Relaxed surfaces of Pd5Al2Si (Pbam)

Miller indices refer to the conventional cell with roughly a = 5.5 Å, b = 10.5 Å, c = 4.1 Å. A slab's termination, or an adsorbate's site, needn't be the most stable one. Unless it was free, the lattice is the bulk crystal's, which may come from another functional.

A (100) slab (8 Al, 20 Pd and 4 Si atoms), relaxed in r2SCAN:
32
Lattice="4.0648 0 0 0 10.3458 0 0 0 24.2955" pbc="T T F"
Pd 2.032 6.31 7.349
Pd 0 2.878 7.529
Al 2.032 8.89 7.577
Si 0 5.193 8.12
Al 2.032 1.584 8.249
Pd 0 0.061 8.383
Pd 0 7.657 8.588
Pd 2.032 4.093 9.02
Al 2.032 6.647 9.944
Pd 2.032 9.244 10.034
Pd 0 2.256 10.205
Pd 0 5.115 10.747
Si 0 10.329 10.897
Pd 0 7.936 11.377
Al 2.032 3.561 11.468
Pd 2.032 1.016 11.844
Pd 2.032 6.189 12.451
Al 2.032 8.734 12.827
Pd 0 2.763 12.918
Si 0 5.156 13.398
Pd 0 10.288 13.549
Pd 0 7.429 14.09
Pd 2.032 4.071 14.262
Al 2.032 1.474 14.352
Pd 2.032 9.265 15.276
Pd 0 2.484 15.707
Pd 0 5.234 15.912
Al 2.032 6.757 16.046
Si 0 0.02 16.175
Al 2.032 3.717 16.718
Pd 0 8.051 16.767
Pd 2.032 1.137 16.946

A (201) slab (20 Al, 50 Pd and 10 Si atoms), relaxed in r2SCAN:
80
Lattice="9.762 0 0 0 10.3458 0 0 0 24.3062" pbc="T T F"
Al 0.167 6.805 7.209
Al 5.048 8.713 7.209
Pd 2.618 7.465 7.26
Pd 7.499 8.054 7.26
Pd 5.246 6.149 7.448
Pd 0.365 9.37 7.448
Si 7.962 0.023 7.729
Si 3.081 5.15 7.729
Pd 7.992 5.264 7.886
Pd 3.111 10.254 7.886
Pd 5.72 1.01 7.996
Pd 8.183 2.378 8.026
Pd 3.302 2.795 8.026
Pd 0.839 4.163 7.996
Al 0.97 1.558 8.064
Al 5.851 3.615 8.064
Al 6.616 6.72 9.417
Al 1.735 8.799 9.417
Pd 9.056 7.531 9.499
Pd 4.175 7.987 9.499
Pd 1.859 6.209 9.645
Pd 6.74 9.31 9.645
Si 4.518 0.011 9.909
Si 9.399 5.162 9.909
Pd 4.528 5.185 10.003
Pd 9.409 10.334 10.003
Pd 2.264 1.075 10.285
Al 7.251 1.51 10.273
Pd 4.778 2.36 10.326
Pd 9.659 2.812 10.326
Al 2.37 3.663 10.273
Pd 7.145 4.098 10.285
Al 3.25 6.693 11.733
Pd 5.726 7.514 11.699
Pd 0.845 8.005 11.699
Al 8.131 8.825 11.733
Pd 8.243 6.209 11.839
Pd 3.362 9.309 11.839
Si 1.103 0 12.153
Pd 5.984 0 12.153
Pd 1.103 5.173 12.153
Si 5.984 5.173 12.153
Pd 8.606 1.036 12.468
Pd 3.725 4.137 12.468
Al 3.836 1.52 12.573
Pd 1.36 2.341 12.607
Pd 6.241 2.832 12.607
Al 8.717 3.653 12.573
Pd 4.823 6.248 14.021
Al 9.597 6.683 14.033
Pd 2.309 7.533 13.98
Pd 7.19 7.985 13.98
Al 4.716 8.835 14.033
Pd 9.704 9.271 14.021
Pd 2.558 0.012 14.304
Pd 7.439 5.161 14.304
Si 2.568 5.184 14.397
Si 7.449 10.334 14.397
Pd 5.227 1.036 14.662
Pd 0.346 4.137 14.662
Pd 7.792 2.358 14.807
Pd 2.911 2.814 14.807
Al 0.47 1.547 14.89
Al 5.351 3.626 14.89
Al 6.117 6.731 16.242
Al 1.236 8.788 16.242
Pd 1.366 6.183 16.31
Pd 8.665 7.551 16.28
Pd 3.784 7.968 16.28
Pd 6.247 9.336 16.31
Pd 8.857 0.091 16.42
Pd 3.976 5.082 16.42
Si 8.886 5.196 16.578
Si 4.005 10.323 16.578
Pd 1.84 0.976 16.858
Pd 6.721 4.197 16.858
Pd 4.468 2.292 17.047
Pd 9.349 2.881 17.047
Al 6.919 1.632 17.098
Al 2.038 3.54 17.098

A (041) slab (20 Al, 50 Pd and 10 Si atoms), relaxed in r2SCAN:
80
Lattice="5.4043 0 0 0 19.2716 0 0 0 23.4856" pbc="T T F"
Pd 0.965 8.46 7.242
Pd 1.737 18.095 7.242
Al 1.935 3.657 7.323
Si 0.172 6.169 7.334
Al 0.767 13.293 7.323
Si 2.531 15.805 7.334
Pd 3.247 1.262 7.357
Pd 2.802 6.193 7.443
Pd 4.86 10.897 7.357
Pd 5.304 15.829 7.443
Al 3.482 8.759 7.487
Al 4.624 18.394 7.487
Pd 0.556 1.484 7.564
Pd 4.512 3.956 7.599
Pd 2.146 11.12 7.564
Pd 3.594 13.592 7.599
Al 1.934 0.254 9.313
Pd 4.814 7.431 9.327
Al 0.768 9.89 9.313
Pd 3.292 17.067 9.327
Pd 1.007 5.04 9.389
Pd 1.695 14.676 9.389
Si 0.058 2.75 9.515
Si 2.644 12.386 9.515
Pd 2.837 2.803 9.678
Al 3.536 5.302 9.716
Pd 5.27 12.439 9.678
Al 4.571 14.938 9.716
Pd 4.458 0.476 9.8
Pd 2.121 7.729 9.801
Pd 3.648 10.112 9.8
Pd 0.581 17.364 9.801
Pd 0.995 1.611 11.511
Pd 4.831 3.989 11.498
Al 0.774 6.473 11.514
Pd 1.707 11.247 11.511
Pd 3.276 13.625 11.498
Al 1.928 16.108 11.514
Pd 0 8.983 11.743
Si 2.702 8.983 11.743
Si 0 18.619 11.743
Pd 2.702 18.619 11.743
Al 3.476 1.858 11.971
Pd 2.129 4.342 11.987
Pd 3.697 6.72 11.975
Al 4.63 11.494 11.971
Pd 0.574 13.978 11.987
Pd 4.41 16.355 11.975
Pd 4.823 0.602 13.684
Pd 1.756 7.855 13.686
Pd 3.284 10.238 13.684
Pd 0.946 17.49 13.686
Al 0.833 3.029 13.77
Pd 0.135 5.528 13.808
Al 1.869 12.665 13.77
Pd 2.567 15.164 13.808
Si 2.76 5.581 13.971
Si 5.346 15.217 13.971
Pd 3.709 3.291 14.096
Pd 4.398 12.926 14.096
Pd 2.112 0.9 14.159
Al 4.636 8.077 14.173
Pd 0.59 10.536 14.159
Al 3.47 17.713 14.173
Pd 1.81 4.375 15.887
Pd 3.258 6.847 15.921
Pd 0.892 14.011 15.887
Pd 4.849 16.483 15.921
Pd 0.1 2.138 16.042
Al 1.922 9.208 15.998
Pd 2.602 11.774 16.042
Al 0.78 18.844 15.998
Pd 0.545 7.069 16.129
Pd 2.158 16.705 16.129
Si 2.874 2.162 16.152
Al 4.637 4.674 16.162
Pd 4.439 9.507 16.244
Si 5.233 11.797 16.152
Al 3.469 14.31 16.162
Pd 3.667 19.143 16.244

A (110) slab (12 Al, 30 Pd and 6 Si atoms), relaxed in r2SCAN with the first 18 atoms held:
48
Lattice="4.0648 0 0 0 11.6722 0 0 0 28.1462" pbc="T T F"
Al 2.032 7.326 11.426
Pd 0 0.244 11.93
Pd 2.032 2.399 12.082
Si 0 3.753 12.451
Si 0 9.589 12.451
Pd 2.032 5.108 12.821
Pd 0 7.263 12.972
Al 2.032 0.181 13.476
Pd 2.032 9.119 13.774
Pd 0 1.996 14.063
Pd 0 5.004 14.846
Al 2.032 6.707 14.798
Pd 0 10.841 14.846
Al 2.032 3.302 14.895
Pd 0 8.012 15.629
Pd 2.032 0.89 15.919
Al 2.032 9.828 16.216
Pd 0 2.746 16.72
Pd 0 9.327 7.217
Pd 2.032 11.586 7.479
Si 0 1.313 7.747
Si 0 7.084 7.798
Pd 2.032 2.601 8.044
Pd 0 4.757 8.216
Al 2.032 9.336 8.67
Pd 2.032 6.66 8.963
Pd 0 11.081 9.316
Al 2.032 4.258 9.854
Al 2.032 0.854 9.992
Pd 0 2.571 10.104
Pd 0 8.307 10.178
Pd 0 5.5 10.869
Pd 2.032 10.096 11.127
Pd 2.032 4.914 16.89
Si 0 0.359 17.188
Si 0 6.242 17.287
Pd 2.032 7.644 17.565
Pd 0 9.673 17.832
Al 2.032 2.672 18.201
Pd 2.032 11.443 18.474
Pd 0 4.493 18.98
Pd 0 1.535 19.442
Pd 0 7.369 19.529
Al 2.032 5.782 19.704
Al 2.032 9.093 19.715
Pd 0 10.596 20.402
Pd 2.032 3.208 20.509
Al 2.032 0.644 20.785

A (120) slab (12 Al, 30 Pd and 6 Si atoms), relaxed in r2SCAN with the first 16 atoms held:
48
Lattice="4.0648 0 0 0 14.9619 0 0 0 25.1097" pbc="T T F"
Pd 2.032 0.104 10.877
Pd 0 6.183 10.961
Pd 2.032 12.263 11.044
Si 0 13.664 10.961
Pd 2.032 8.158 11.425
Pd 0 10.173 11.59
Al 2.032 2.252 12.238
Pd 0 3.755 12.608
Al 2.032 5.662 12.583
Pd 0 0.654 12.829
Si 0 8.135 12.829
Al 2.032 10.608 13.076
Pd 0 12.516 13.05
Al 2.032 14.019 13.42
Pd 0 6.098 14.068
Pd 2.032 8.113 14.233
Si 0 9.854 7.342
Pd 2.032 11.184 7.313
Pd 2.032 8.447 7.451
Pd 0 2.478 7.59
Pd 2.032 4.426 7.76
Pd 0 6.356 7.782
Al 2.032 13.391 8.515
Al 2.032 1.56 8.665
Pd 0 14.818 8.858
Si 0 4.34 9.082
Pd 0 11.9 9.091
Al 2.032 6.673 9.254
Pd 0 8.567 9.392
Al 2.032 10.127 9.614
Pd 0 2.207 10.356
Pd 2.032 4.225 10.549
Pd 2.032 4.059 14.533
Pd 2.032 1.244 14.75
Si 0 2.647 14.702
Pd 0 10.024 14.681
Pd 2.032 12.042 15.007
Pd 0 14.112 15.559
Al 2.032 6.129 16.131
Pd 0 7.626 16.315
Si 0 11.916 16.404
Pd 0 4.487 16.458
Al 2.032 9.269 16.542
Pd 0 1.64 16.854
Al 2.032 14.956 16.947
Al 2.032 3.106 17.108
Pd 2.032 12.573 17.624
Pd 0 10.099 17.749

A (031) slab (16 Al, 40 Pd and 8 Si atoms), relaxed in r2SCAN:
64
Lattice="5.4043 0 0 0 15.9918 0 0 0 24.5435" pbc="T T F"
Pd 0.939 2.324 7.319
Pd 2.166 4.914 7.317
Al 3.46 2.761 7.589
Si 5.396 0.177 7.662
Pd 2.838 0.188 7.775
Al 1.921 13.698 7.959
Pd 4.502 13.973 8.196
Pd 3.238 11.337 8.301
Pd 1.733 8.93 8.499
Pd 0.552 11.575 8.48
Al 4.624 9.247 8.715
Si 2.491 6.675 8.892
Pd 5.307 6.732 9.024
Al 0.686 4.17 9.073
Pd 4.796 1.743 9.523
Pd 3.669 4.505 9.581
Pd 0.982 15.367 9.809
Pd 2.099 2.109 9.91
Al 3.515 15.664 10.143
Si 0.07 13.102 10.254
Al 1.942 10.6 10.374
Pd 2.823 13.184 10.398
Pd 3.325 8.152 10.681
Pd 4.455 10.89 10.826
Pd 1.718 5.837 11.122
Pd 0.624 8.541 11.167
Al 4.644 6.128 11.449
Si 2.68 3.621 11.64
Pd 5.403 3.619 11.671
Al 0.757 1.067 11.757
Pd 4.829 14.597 12.056
Pd 3.687 1.4 12.182
Pd 0.984 12.233 12.362
Pd 2.127 15.028 12.487
Al 3.459 12.566 12.786
Pd 2.701 10.014 12.872
Si 5.382 10.012 12.904
Al 1.942 7.505 13.095
Pd 3.326 5.092 13.376
Pd 4.42 7.796 13.421
Pd 1.753 2.743 13.717
Pd 0.623 5.481 13.863
Pd 0.121 0.449 14.145
Al 4.644 3.034 14.17
Si 2.773 0.532 14.289
Al 0.813 13.961 14.401
Pd 4.801 11.524 14.633
Pd 3.684 14.258 14.735
Pd 0.967 9.129 14.962
Pd 2.094 11.89 15.021
Pd 2.605 6.901 15.519
Al 3.389 9.463 15.47
Si 5.193 6.958 15.651
Al 1.922 4.387 15.828
Pd 4.435 4.703 16.045
Pd 3.254 2.058 16.064
Pd 0.536 2.296 16.243
Pd 1.8 15.652 16.348
Al 4.623 15.927 16.584
Pd 0.136 13.445 16.768
Si 2.694 13.456 16.882
Al 0.758 10.872 16.955
Pd 4.868 8.719 17.226
Pd 3.641 11.309 17.225

A (121) slab (16 Al, 40 Pd and 8 Si atoms), relaxed in r2SCAN with the first 24 atoms held:
64
Lattice="6.7623 0 0 -1.8756 12.2166 0 0 0 25.2841" pbc="T T F"
Pd 3.86 2.356 10.924
Pd 5.987 4.416 11.104
Pd 1.701 5.857 11.205
Si 1.876 0.926 11.267
Pd 4.319 7.034 11.267
Pd 0.175 8.211 11.328
Pd 2.651 9.652 11.429
Pd 4.778 11.712 11.609
Pd 1.384 3.073 12.178
Al 3.693 4.634 12.207
Al 5.852 1.985 12.461
Pd 4.035 0.062 12.642
Si -0.284 6.17 12.642
Al 0.342 10.355 12.823
Al 2.502 7.706 13.077
Pd 4.811 9.267 13.106
Pd 1.417 0.628 13.675
Pd 3.543 2.688 13.855
Pd 6.02 4.129 13.956
Pd 1.876 5.306 14.018
Si 4.319 11.415 14.018
Pd 4.494 6.483 14.079
Pd 0.208 7.924 14.18
Pd 2.334 9.984 14.36
Pd 2.096 3.446 7.405
Al 0.28 1.654 7.524
Pd 4.734 0.581 7.663
Al 0.692 11.115 7.752
Pd -0.573 3.983 8.208
Pd 1.521 6.079 8.347
Si 4.157 2.751 8.433
Pd 4.084 7.593 8.519
Pd 0.055 8.767 8.573
Pd 2.69 10.03 8.621
Pd -1.662 11.458 8.6
Pd 2.32 1.115 8.884
Al -0.701 6.343 9.317
Pd 3.802 4.876 9.439
Al 1.452 3.812 9.703
Si 2.056 7.936 9.736
Pd -0.215 1.774 10.041
Al 4.907 9.409 10.142
Al 2.791 12.089 10.051
Pd 0.43 10.945 10.388
Pd 5.761 1.365 14.924
Al 1.268 2.924 15.007
Al 3.407 0.248 15.234
Pd -0.366 10.525 15.203
Si 4.113 4.443 15.486
Al 4.671 8.556 15.705
Pd 2.403 7.507 15.798
Al 0.08 5.967 15.893
Pd 3.959 11.042 16.484
Pd 1.151 0.809 16.679
Pd 3.562 2.389 16.693
Pd -0.538 3.559 16.782
Pd 2.112 4.832 16.787
Si 1.96 9.627 16.794
Pd 4.638 6.254 16.918
Pd -0.01 8.302 17.029
Al 5.536 1.134 17.507
Pd 1.587 11.828 17.647
Al -0.641 10.622 17.684
Si 1.5 2.828 17.842
